Relaxed structures from a DFT study of atomic N adsorbed on bare MgO(100)

They can include metastable forms and reference structures, such as a clean host or a free molecule. Learned potentials proposed many of the starting structures, and made any amorphous part.

A slab (Mg48NO48, net moment 3 μB), relaxed in r2SCAN+rVV10 with the first 32 atoms held:
97
Lattice="11.8655 0 0 0 11.8655 0 0 0 21" pbc="T T F"
O 1.464 1.476 5
O 4.431 1.476 5
O 7.397 1.476 5
O 10.364 1.476 5
Mg 2.948 2.96 5.04
Mg 5.915 2.96 5.04
Mg 8.881 2.96 5.04
Mg 11.847 2.96 5.04
O 1.464 4.442 5
O 4.431 4.442 5
O 7.397 4.442 5
O 10.364 4.442 5
Mg 2.948 5.926 5.04
Mg 5.915 5.926 5.04
Mg 8.881 5.926 5.04
Mg 11.847 5.926 5.04
O 1.464 7.408 5
O 4.431 7.408 5
O 7.397 7.408 5
O 10.364 7.408 5
Mg 2.948 8.892 5.04
Mg 5.915 8.892 5.04
Mg 8.881 8.892 5.04
Mg 11.847 8.892 5.04
O 1.464 10.375 5
O 4.431 10.375 5
O 7.397 10.375 5
O 10.364 10.375 5
Mg 2.948 11.859 5.04
Mg 5.915 11.859 5.04
Mg 8.881 11.859 5.04
Mg 11.847 11.859 5.04
Mg 1.465 1.475 7.119
Mg 4.431 1.476 7.119
Mg 7.397 1.476 7.121
Mg 10.364 1.476 7.121
O 2.948 2.959 7.121
O 5.914 2.959 7.12
O 8.881 2.959 7.12
O 11.847 2.959 7.121
Mg 1.465 4.442 7.121
Mg 4.431 4.442 7.121
Mg 7.397 4.443 7.12
Mg 10.364 4.443 7.12
O 2.948 5.926 7.12
O 5.914 5.926 7.12
O 8.881 5.926 7.12
O 11.847 5.925 7.121
Mg 1.465 7.409 7.121
Mg 4.431 7.409 7.121
Mg 7.397 7.409 7.12
Mg 10.364 7.409 7.12
O 2.948 8.892 7.12
O 5.915 8.892 7.12
O 8.881 8.892 7.12
O 11.847 8.892 7.12
Mg 1.465 10.376 7.12
Mg 4.431 10.376 7.12
Mg 7.397 10.375 7.121
Mg 10.364 10.375 7.121
O 2.948 11.859 7.122
O 5.914 11.859 7.121
O 8.881 11.858 7.12
O 11.847 11.859 7.121
O 1.461 1.48 9.238
O 4.434 1.479 9.237
O 7.398 1.476 9.241
O 10.364 1.476 9.241
Mg 2.949 2.961 9.202
Mg 5.916 2.961 9.201
Mg 8.88 2.959 9.201
Mg 11.845 2.962 9.202
O 1.464 4.443 9.241
O 4.431 4.443 9.241
O 7.398 4.443 9.241
O 10.363 4.443 9.241
Mg 2.948 5.926 9.201
Mg 5.914 5.926 9.201
Mg 8.88 5.926 9.201
Mg 11.847 5.926 9.201
O 1.464 7.409 9.241
O 4.431 7.409 9.241
O 7.397 7.409 9.241
O 10.364 7.409 9.241
Mg 2.948 8.892 9.202
Mg 5.915 8.891 9.201
Mg 8.88 8.892 9.201
Mg 11.846 8.89 9.201
O 1.461 10.372 9.237
O 4.434 10.373 9.238
O 7.398 10.375 9.241
O 10.363 10.375 9.241
Mg 2.949 11.857 9.211
Mg 5.915 11.858 9.202
Mg 8.88 11.858 9.201
Mg 11.846 11.858 9.202
N 2.793 0.15 11.646
